Relaxed structures: Pnma Pt3Ge2(001) on Cmcm FeAl6(001)

1 cell of Pt3Ge2(001) on 4 of FeAl6(001), with [010] along [100]; the film is strained by +4.0% and −2.6% in the plane and −0.4% along its normal. The learned potential PET-MAD placed the film on the substrate, for up to three pairs of terminations. DFT then relaxed up to 6 Å on each side of the interface, with the rest of the substrate held and the rest of the film rigid, and the same atoms of each slab alone.

The interface (72 Al, 12 Fe, 32 Ge and 48 Pt atoms), relaxed in r2SCAN+rVV10:
164
Lattice="5.5664 4.8275 0 -8.3734 9.655 0 0 0 40.32" pbc="T T F"
Al -0.574 3.994 6.777
Al 4.303 3.994 6.777
Al -4.761 8.821 6.777
Al 0.116 8.821 6.777
Al -3.199 5.248 6.879
Al 1.678 5.248 6.879
Al -7.386 10.076 6.879
Al -2.509 10.076 6.879
Al -0.924 6.539 7.499
Al 3.952 6.539 7.499
Al -5.111 11.366 7.499
Al -0.234 11.366 7.499
Al 0.786 2.494 8.804
Al -3.401 7.321 8.804
Al 1.476 7.321 8.804
Al -2.711 12.149 8.804
Fe 0.436 4.984 9.022
Fe 5.313 4.984 9.022
Fe -3.75 9.811 9.022
Fe 1.126 9.811 9.022
Al -2.041 4.25 9.138
Al 2.835 4.25 9.138
Al -6.228 9.077 9.138
Al -1.351 9.077 9.138
Al -0.884 6.528 10.209
Al 3.993 6.528 10.209
Al -5.071 11.355 10.209
Al -0.194 11.355 10.209
Al -0.266 3.935 11.142
Al -4.453 8.762 11.142
Al 0.424 8.762 11.142
Al -3.763 13.59 11.142
Al 0.875 0.909 11.15
Al -3.312 5.737 11.15
Al 1.565 5.737 11.15
Al -2.622 10.564 11.15
Al -2.71 3.125 11.999
Al 2.167 3.125 11.999
Al -6.897 7.952 11.999
Al -2.02 7.952 11.999
Al -0.207 2.285 13.312
Fe -4.027 4.643 13.312
Fe 0.85 4.643 13.312
Al -1.543 5.356 13.312
Al 3.334 5.356 13.312
Al -4.394 7.113 13.312
Al 0.483 7.113 13.312
Fe -8.213 9.471 13.312
Fe -3.337 9.471 13.312
Al -5.73 10.183 13.312
Al -0.853 10.183 13.312
Al -3.704 11.94 13.312
Al 2.183 3.11 14.628
Al -2.743 3.162 14.641
Al -6.839 7.919 14.626
Al -2.006 7.972 14.62
Al 1.607 5.682 15.44
Al -7.381 10.494 15.427
Al -0.317 3.984 15.451
Al -3.308 5.795 15.527
Al -4.428 8.779 15.516
Al 0.368 8.873 15.5
Al -2.521 10.55 15.531
Al -3.751 13.591 15.48
Al 4.082 6.519 16.231
Al -0.841 6.574 16.387
Al -4.972 11.377 16.406
Al -0.171 11.429 16.613
Fe -0.148 0.252 17.471
Fe 0.41 4.958 17.517
Al 0.903 2.49 17.608
Al -2.039 4.396 17.62
Al 1.582 7.356 17.564
Al -6.093 9.116 17.61
Al 2.833 4.36 17.657
Al -1.253 9.119 17.659
Fe -3.638 9.845 17.65
Fe 1.163 9.809 17.712
Al -3.308 7.366 17.929
Al -2.644 12.27 17.892
Al 3.946 6.545 18.877
Al -0.717 6.634 19.05
Al -4.895 11.434 19.097
Al -5.426 6.444 19.368
Pt 1.728 5.848 19.584
Ge -7.51 10.071 19.618
Ge -0.569 3.984 19.654
Pt 4.229 4.057 19.709
Pt -2.904 5.871 19.94
Ge -2.726 9.883 19.905
Ge 1.06 8.736 20.012
Pt -5.164 9.12 20.009
Pt 1.703 3.074 20.218
Pt -1.913 12.187 20.368
Pt -0.608 1.844 21.099
Pt -0.422 7.219 21.476
Pt -0.673 9.973 21.597
Pt -2.992 8.132 21.704
Pt 2.329 7.469 21.837
Ge -5.946 11.075 21.935
Pt -1.228 4.633 21.97
Ge 1.316 5.162 21.964
Ge -5.299 7.386 21.951
Ge -3.578 13.412 22.059
Pt 0.511 0.616 23.381
Ge 0.674 8.676 23.438
Ge -1.963 6.519 23.486
Ge -2.696 9.934 23.471
Pt -1.753 12.229 23.477
Ge -1.305 2.676 23.551
Pt 1.148 3.313 23.601
Pt 3.293 5.211 23.618
Pt -5.117 9.292 23.594
Pt -4.54 12.005 23.823
Pt -3.711 5.439 25.044
Ge -5.447 7.445 25.244
Pt -1.037 4.524 25.262
Ge 1.383 5.198 25.275
Pt 2.406 7.499 25.272
Pt -3.039 8.121 25.277
Pt -0.903 9.977 25.268
Ge -6.388 11.004 25.269
Ge -3.305 13.702 25.27
Pt -0.36 7.2 25.466
Pt -4.546 12.025 26.779
Ge -1.26 2.616 27
Pt 1.148 3.294 26.956
Pt 3.286 5.149 26.97
Ge -2.202 6.177 26.977
Ge 0.881 8.875 26.976
Pt -5.224 9.351 26.985
Ge -2.803 10.023 26.968
Pt -1.779 12.326 26.97
Pt 0.477 0.61 27.207
Pt -0.394 7.205 28.518
Pt 2.388 7.487 28.629
Pt -0.907 10 28.622
Pt -1.013 4.492 28.713
Ge 1.382 5.185 28.653
Ge -5.481 7.485 28.705
Pt -3.075 8.169 28.705
Ge -6.111 11.252 28.725
Ge -3.519 13.443 28.721
Pt -3.712 5.457 28.844
Pt 0.488 0.583 30.269
Ge 0.633 8.645 30.331
Ge -1.2 2.543 30.377
Pt 3.261 5.127 30.38
Ge -1.947 6.427 30.394
Ge -2.844 10.081 30.436
Pt -4.541 12.051 30.504
Pt -1.764 12.343 30.452
Pt 1.172 3.29 30.593
Pt -5.212 9.341 30.629
Pt 2.366 7.54 31.782
Pt -1.024 4.591 31.9
Pt -0.883 9.919 31.882
Pt -3.715 5.369 31.999
Ge 1.326 5.368 31.96
Ge -5.366 7.261 31.967
Pt -3.017 8.064 32.01
Ge -6.337 11.064 32.065
Pt -0.343 7.285 32.232
Ge -2.08 6.202 33.619

The strained slab of Pnma Pt3Ge2(001) alone (32 Ge and 48 Pt atoms), relaxed in r2SCAN+rVV10:
80
Lattice="5.5664 4.8275 0 -8.3734 9.655 0 0 0 28" pbc="T T F"
Ge -3.315 13.582 6.462
Pt -4.638 12.029 7.915
Pt 3.344 5.086 8.136
Ge 0.802 8.822 8.087
Pt -1.86 12.288 8.149
Pt 0.533 0.54 8.21
Ge -1.086 2.466 8.204
Pt 1.227 3.257 8.215
Ge -2.965 10.09 8.175
Pt -5.292 9.344 8.286
Ge 1.279 5.24 9.609
Pt -0.406 7.19 9.646
Pt 2.368 7.454 9.575
Ge -5.37 7.344 9.673
Pt -3.015 8.148 9.745
Pt -0.893 9.966 9.677
Ge -3.531 13.413 9.735
Pt -1.068 4.453 9.751
Ge -6.123 11.219 9.774
Pt -3.687 5.387 9.883
Pt 0.465 0.581 11.303
Ge -1.29 2.613 11.439
Pt 3.228 5.175 11.382
Ge -1.927 6.365 11.411
Ge 0.671 8.585 11.4
Pt -1.795 12.262 11.42
Pt 1.121 3.322 11.484
Pt -5.225 9.303 11.453
Ge -2.83 9.998 11.474
Pt -4.602 12.057 11.617
Pt -3.719 5.427 12.921
Pt -1.045 4.512 13.139
Ge -5.455 7.433 13.122
Pt 2.398 7.487 13.149
Pt -0.91 9.965 13.146
Ge -6.396 10.991 13.147
Ge -3.312 13.69 13.147
Ge 1.375 5.186 13.152
Pt -3.046 8.109 13.154
Pt -0.368 7.187 13.343
Pt -4.553 12.013 14.656
Pt 1.14 3.281 14.834
Pt 3.278 5.136 14.848
Ge -2.811 10.011 14.845
Pt -1.787 12.314 14.848
Ge -1.268 2.604 14.878
Ge -2.21 6.165 14.854
Ge 0.873 8.863 14.853
Pt -5.232 9.339 14.862
Pt 0.469 0.597 15.084
Pt -0.402 7.193 16.396
Ge 1.374 5.173 16.53
Pt 2.38 7.475 16.506
Pt -0.915 9.988 16.499
Pt -1.021 4.48 16.591
Ge -5.489 7.473 16.583
Pt -3.083 8.157 16.582
Ge -6.119 11.24 16.603
Ge -3.527 13.431 16.599
Pt -3.72 5.445 16.722
Pt 0.481 0.571 18.146
Ge 0.625 8.633 18.208
Ge -1.208 2.531 18.255
Pt 3.253 5.115 18.257
Ge -1.955 6.415 18.271
Ge -2.852 10.069 18.314
Pt -1.772 12.331 18.329
Pt -4.549 12.039 18.381
Pt 1.164 3.278 18.471
Pt -5.22 9.329 18.506
Pt 2.358 7.528 19.659
Pt -1.032 4.579 19.778
Ge 1.318 5.356 19.838
Ge -5.373 7.248 19.844
Pt -0.891 9.906 19.759
Pt -3.723 5.357 19.876
Pt -3.025 8.051 19.887
Ge -6.345 11.052 19.942
Pt -0.351 7.273 20.109
Ge -2.088 6.19 21.496

The interface (72 Al, 12 Fe, 32 Ge and 48 Pt atoms), relaxed in r2SCAN+rVV10:
164
Lattice="5.5664 4.8275 0 -8.3734 9.655 0 0 0 40.32" pbc="T T F"
Al -0.574 3.994 6.729
Al 4.303 3.994 6.729
Al -4.761 8.821 6.729
Al 0.116 8.821 6.729
Al -3.199 5.248 6.831
Al 1.678 5.248 6.831
Al -7.386 10.076 6.831
Al -2.509 10.076 6.831
Al -0.924 6.539 7.451
Al 3.952 6.539 7.451
Al -5.111 11.366 7.451
Al -0.234 11.366 7.451
Al 0.786 2.494 8.756
Al -3.401 7.321 8.756
Al 1.476 7.321 8.756
Al -2.711 12.149 8.756
Fe 0.436 4.984 8.974
Fe 5.313 4.984 8.974
Fe -3.75 9.811 8.974
Fe 1.126 9.811 8.974
Al -2.041 4.25 9.09
Al 2.835 4.25 9.09
Al -6.228 9.077 9.09
Al -1.351 9.077 9.09
Al -0.884 6.528 10.161
Al 3.993 6.528 10.161
Al -5.071 11.355 10.161
Al -0.194 11.355 10.161
Al 0.875 0.909 11.102
Al -0.266 3.935 11.094
Al -3.312 5.737 11.102
Al 1.565 5.737 11.102
Al -4.453 8.762 11.094
Al 0.424 8.762 11.094
Al -2.622 10.564 11.102
Al -3.763 13.59 11.094
Al -2.71 3.125 11.951
Al 2.167 3.125 11.951
Al -6.897 7.952 11.951
Al -2.02 7.952 11.951
Al -0.207 2.285 13.264
Fe -4.027 4.643 13.264
Fe 0.85 4.643 13.264
Al -1.543 5.356 13.264
Al 3.334 5.356 13.264
Al -4.394 7.113 13.264
Al 0.483 7.113 13.264
Fe -8.213 9.471 13.264
Fe -3.337 9.471 13.264
Al -5.73 10.183 13.264
Al -0.853 10.183 13.264
Al -3.704 11.94 13.264
Al 2.171 3.116 14.588
Al -1.98 7.901 14.553
Al 2.834 7.971 14.576
Al -1.335 12.78 14.61
Al 0.945 0.901 15.438
Al 4.534 4.026 15.438
Al -0.323 4.05 15.408
Al 1.614 5.71 15.407
Al -4.433 8.771 15.425
Al -2.486 10.454 15.427
Al -3.238 5.711 15.451
Al 0.366 8.849 15.451
Al -1.513 1.752 16.272
Al -5.675 6.549 16.405
Al -4.994 11.383 16.39
Al -0.896 6.663 16.514
Fe 0.466 5.093 17.449
Al -6.159 9.132 17.421
Al -2.601 12.219 17.417
Fe -3.624 9.801 17.517
Fe -0.217 0.256 17.578
Al -1.927 4.345 17.594
Fe -4.317 4.977 17.61
Al 1.549 7.35 17.577
Al 0.766 2.637 17.697
Al 2.856 4.452 17.706
Al -3.387 7.367 17.774
Al -1.247 9.239 17.785
Al -1.583 1.837 18.893
Al -4.693 11.043 19.202
Al -0.798 6.537 19.302
Al -5.344 6.182 19.35
Pt -0.522 3.995 19.639
Pt 1.691 5.934 19.64
Ge -7.233 10.317 19.629
Ge -3.603 13.449 19.638
Pt -5.312 8.632 19.677
Pt -2.213 11.297 19.668
Pt 2.162 3.146 19.814
Ge 1.857 9.037 19.826
Ge -2.891 8.947 20.128
Pt -1.709 1.978 21.288
Pt -1.609 7.453 21.529
Pt -2.251 4.767 21.745
Ge 0.186 5.387 21.744
Ge -1.054 12.444 21.731
Ge 0.832 1.884 21.79
Ge 3.554 4.272 21.782
Pt 1.136 7.708 21.777
Pt 0.633 10.492 21.821
Pt -4.242 8.336 22.288
Pt -2.111 10.186 22.279
Pt -6.527 9.616 23.405
Pt -3.05 12.629 23.394
Pt -0.189 3.614 23.532
Pt 1.988 5.495 23.547
Ge -3.207 6.39 23.457
Ge -0.337 8.897 23.475
Pt 2.505 2.715 23.565
Pt 4.81 5.675 23.566
Ge 2.972 7.785 23.56
Ge -4.185 10.426 23.643
Pt -1.632 7.473 25.069
Ge 0.716 1.663 25.264
Ge 3.823 4.323 25.264
Pt -2.324 4.779 25.261
Ge 0.101 5.467 25.257
Pt 1.113 7.764 25.269
Pt -4.311 8.406 25.263
Pt -2.164 10.256 25.254
Ge -1.158 12.549 25.288
Pt 0.587 10.54 25.492
Pt 2.549 2.661 26.759
Pt -0.112 3.597 26.988
Pt 2.022 5.437 26.978
Ge -3.153 6.721 26.985
Ge 3.031 7.737 26.991
Ge -0.694 8.878 26.985
Pt -6.501 9.626 26.984
Ge -4.083 10.313 26.96
Pt -3.074 12.602 26.992
Pt 4.766 5.729 27.182
Pt 0.569 10.561 28.484
Pt -2.301 4.764 28.703
Ge 0.113 5.476 28.662
Pt 1.147 7.759 28.687
Pt -4.317 8.439 28.658
Pt -2.202 10.271 28.67
Ge -1.182 12.585 28.696
Ge 1.028 1.793 28.765
Ge 3.614 4.054 28.762
Pt -1.622 7.462 28.841
Pt 4.831 5.654 30.228
Ge -3.467 6.525 30.316
Ge -0.415 9.149 30.313
Pt -0.088 3.566 30.371
Pt 2.03 5.402 30.373
Pt 2.544 2.669 30.458
Ge 3.136 7.608 30.471
Pt -6.507 9.59 30.481
Ge -4.144 10.378 30.466
Pt -3.027 12.605 30.475
Pt -1.614 7.467 31.832
Pt -2.325 4.843 31.914
Ge 0.058 5.539 31.865
Pt 1.087 7.797 31.924
Pt -4.274 8.344 31.907
Pt -2.111 10.221 31.903
Ge -1.106 12.494 32.128
Pt 0.582 10.552 32.269
Ge -3.171 6.691 33.626
Ge -0.644 8.908 33.627

The strained slab of Pnma Pt3Ge2(001) alone (32 Ge and 48 Pt atoms), relaxed in r2SCAN+rVV10:
80
Lattice="5.5664 4.8275 0 -8.3734 9.655 0 0 0 28.8" pbc="T T F"
Ge 0.789 1.457 6.838
Ge 3.982 4.233 6.839
Pt 2.522 2.688 8.145
Pt -6.404 9.626 8.535
Ge -4.061 10.282 8.546
Pt -3.085 12.51 8.537
Pt -0.011 3.485 8.645
Pt 2.094 5.312 8.64
Ge 3.175 7.562 8.691
Pt 4.825 5.659 8.766
Ge -0.003 5.6 9.965
Ge -1.037 12.415 9.991
Pt 0.654 10.462 10.075
Ge 1.129 1.748 10.181
Ge 3.643 3.942 10.179
Pt -2.301 4.752 10.162
Pt 1.162 7.753 10.153
Pt -4.25 8.365 10.151
Pt -2.142 10.193 10.158
Pt -1.643 7.49 10.342
Pt 4.809 5.673 11.697
Pt -0.088 3.578 11.795
Pt 2.005 5.395 11.797
Ge -3.412 6.502 11.778
Ge -0.402 9.091 11.78
Pt -2.987 12.52 11.837
Ge 3.069 7.67 11.859
Pt -6.432 9.54 11.85
Ge -4.036 10.247 11.868
Pt 2.561 2.649 12.015
Pt -1.586 7.419 13.346
Ge 0.762 1.609 13.542
Ge 3.869 4.269 13.541
Pt -2.278 4.725 13.538
Ge 0.147 5.413 13.534
Pt 1.159 7.71 13.546
Pt -4.266 8.352 13.54
Pt -2.118 10.202 13.531
Ge -1.113 12.495 13.565
Pt 0.632 10.486 13.769
Pt 2.595 2.607 15.037
Ge -4.038 10.259 15.237
Pt -0.066 3.543 15.265
Pt 2.068 5.383 15.255
Ge -3.107 6.668 15.263
Ge 3.077 7.683 15.268
Ge -0.648 8.824 15.262
Pt -6.455 9.572 15.261
Pt -3.028 12.548 15.27
Pt 4.812 5.675 15.459
Pt 0.615 10.507 16.761
Ge 0.159 5.422 16.939
Pt -4.271 8.385 16.935
Pt -2.156 10.217 16.947
Ge 1.074 1.739 17.043
Ge 3.66 4 17.039
Pt -2.256 4.71 16.98
Pt 1.193 7.705 16.964
Ge -1.136 12.531 16.973
Pt -1.576 7.408 17.119
Pt 4.877 5.6 18.506
Pt -0.042 3.512 18.649
Pt 2.076 5.348 18.65
Ge -3.421 6.471 18.593
Ge -0.369 9.096 18.59
Pt 2.59 2.615 18.735
Ge 3.182 7.554 18.748
Ge -4.099 10.324 18.743
Pt -6.461 9.536 18.758
Pt -2.981 12.551 18.753
Ge 0.103 5.485 20.143
Pt -1.568 7.413 20.109
Pt -2.279 4.789 20.191
Pt 1.133 7.744 20.201
Pt -4.228 8.29 20.184
Pt -2.065 10.167 20.18
Ge -1.061 12.44 20.406
Pt 0.628 10.499 20.546
Ge -3.125 6.637 21.903
Ge -0.599 8.854 21.904

The interface (72 Al, 12 Fe, 32 Ge and 48 Pt atoms), relaxed in r2SCAN+rVV10:
164
Lattice="5.5664 4.8275 0 -8.3734 9.655 0 0 0 40.32" pbc="T T F"
Al 0.75 2.541 6.788
Al -1.936 4.451 6.787
Al 2.941 4.451 6.787
Al -3.436 7.369 6.788
Al 1.44 7.369 6.788
Al -6.122 9.278 6.787
Al -1.246 9.278 6.787
Al -2.747 12.196 6.788
Fe -0.136 0.156 7.042
Fe -4.322 4.984 7.042
Fe 0.554 4.984 7.042
Fe -3.632 9.811 7.042
Al -1.549 1.79 7.897
Al -5.736 6.618 7.897
Al -0.859 6.618 7.897
Al -5.046 11.445 7.897
Al 0.926 0.887 9.032
Al -0.321 4.034 9.033
Al 4.556 4.034 9.033
Al -3.261 5.714 9.032
Al 1.616 5.714 9.032
Al -4.507 8.862 9.033
Al 0.369 8.862 9.033
Al -2.571 10.542 9.032
Al -2.72 3.136 9.807
Al 2.156 3.136 9.807
Al -6.907 7.963 9.807
Al -2.031 7.963 9.807
Al -0.215 2.293 11.168
Fe -4.029 4.644 11.202
Fe 0.848 4.644 11.202
Al -1.554 5.366 11.168
Al 3.323 5.366 11.168
Al -4.402 7.121 11.168
Al 0.474 7.121 11.168
Fe -8.215 9.472 11.202
Fe -3.339 9.472 11.202
Al -5.74 10.194 11.168
Al -0.864 10.194 11.168
Al -3.712 11.948 11.168
Al -2.71 3.125 12.472
Al 2.167 3.125 12.472
Al -6.897 7.952 12.472
Al -2.02 7.952 12.472
Al 1.694 5.643 13.335
Al -3.219 5.66 13.319
Al -4.487 8.87 13.287
Al -2.546 10.514 13.344
Al 0.931 0.902 13.362
Al -0.253 3.924 13.389
Al 4.559 4.012 13.358
Al 0.363 8.843 13.357
Al -0.749 6.499 14.069
Al -0.123 11.385 14.212
Al -1.485 1.716 14.27
Al -5.084 11.46 14.37
Al -3.269 7.459 15.287
Al -6.13 9.143 15.278
Al 1.629 7.371 15.374
Al -2.678 12.216 15.4
Al -1.943 4.346 15.474
Al 2.849 4.355 15.508
Fe -4.324 5.074 15.516
Fe -3.72 9.905 15.508
Fe 5.343 4.976 15.628
Fe 0.481 5.062 15.566
Al -1.284 9.241 15.639
Al 0.84 2.484 15.738
Al -0.821 6.779 16.613
Al -1.527 1.797 16.893
Al -0.166 11.334 16.907
Al -5.372 11.093 17.275
Al -4.372 8.692 17.524
Al -3.113 6.117 17.574
Al -7.155 8.739 17.574
Al 1.035 8.755 17.631
Al -2.643 10.84 17.605
Al 4.29 3.903 17.73
Al 1.482 5.985 17.783
Pt 1.828 3.544 17.935
Al -0.64 4.169 17.872
Al -1.562 8.318 18.61
Al 3.281 7.255 19.331
Pt -5.889 9.715 19.405
Ge 0.071 10.667 19.491
Pt -2.531 4.821 19.573
Pt -3.647 7.533 19.631
Al 0.996 2.13 19.894
Ge -3.421 10.051 19.861
Pt 0.569 8.083 19.95
Ge -2.613 13.605 20.008
Ge -0.282 5.75 20.131
Al 2.841 4.412 20.154
Pt -1.102 1.271 21.064
Pt -1.674 11.322 21.061
Pt 1.637 6.027 21.817
Ge -0.821 9.135 21.849
Pt -0.719 4.019 21.878
Ge 2.443 8.364 21.853
Ge -3.72 7.194 22.016
Pt -7.066 10.091 22.049
Ge -4.724 10.825 21.956
Pt 1.91 3.17 22.052
Pt -3.716 13.074 22.148
Pt 0.04 11.024 23.365
Ge 0.062 2.188 23.546
Ge -0.382 5.906 23.533
Ge 3.146 4.928 23.551
Pt -2.806 5.324 23.6
Pt -4.866 8.899 23.599
Ge -1.67 12.997 23.628
Pt -2.149 8.038 23.681
Pt 0.645 8.185 23.659
Pt -2.735 10.754 23.715
Pt 2.006 3.156 25.101
Pt -0.673 4.089 25.295
Pt 1.474 5.939 25.286
Ge -4.019 7.002 25.296
Ge 2.48 8.232 25.32
Ge -0.912 9.662 25.296
Pt -7.059 10.117 25.293
Ge -4.633 10.805 25.289
Pt -3.622 13.103 25.301
Pt 4.225 6.224 25.524
Pt -2.186 7.999 26.791
Ge 0.485 2.405 27.017
Ge 2.944 4.561 27.017
Pt -2.862 5.31 27.016
Ge -0.445 5.996 26.992
Pt 0.565 8.285 27.024
Pt -4.847 8.936 27.019
Pt -2.713 10.776 27.009
Ge -1.704 13.076 27.023
Pt 0.031 11.067 27.214
Pt 4.208 6.245 28.516
Pt -0.678 4.122 28.69
Pt 1.437 5.954 28.702
Ge 2.457 8.269 28.727
Pt -7.036 10.103 28.735
Ge -4.622 10.814 28.694
Pt -3.588 13.098 28.719
Ge -3.707 7.131 28.797
Ge -1.121 9.392 28.794
Pt 2.017 3.145 28.873
Ge 0.172 2.208 30.348
Ge 3.224 4.833 30.345
Pt 0.096 10.992 30.26
Pt -4.823 8.905 30.403
Pt -2.705 10.74 30.405
Pt -2.868 5.273 30.513
Ge -0.506 6.062 30.498
Pt -2.191 8.007 30.49
Pt 0.611 8.289 30.507
Ge -1.599 12.946 30.503
Pt 2.025 3.151 31.864
Pt -0.635 4.027 31.938
Pt 1.528 5.905 31.934
Pt -7.06 10.181 31.946
Ge -4.677 10.877 31.897
Pt -3.648 13.136 31.956
Ge 2.532 8.178 32.16
Pt 4.221 6.236 32.301
Ge 0.468 2.375 33.657
Ge 2.994 4.592 33.659
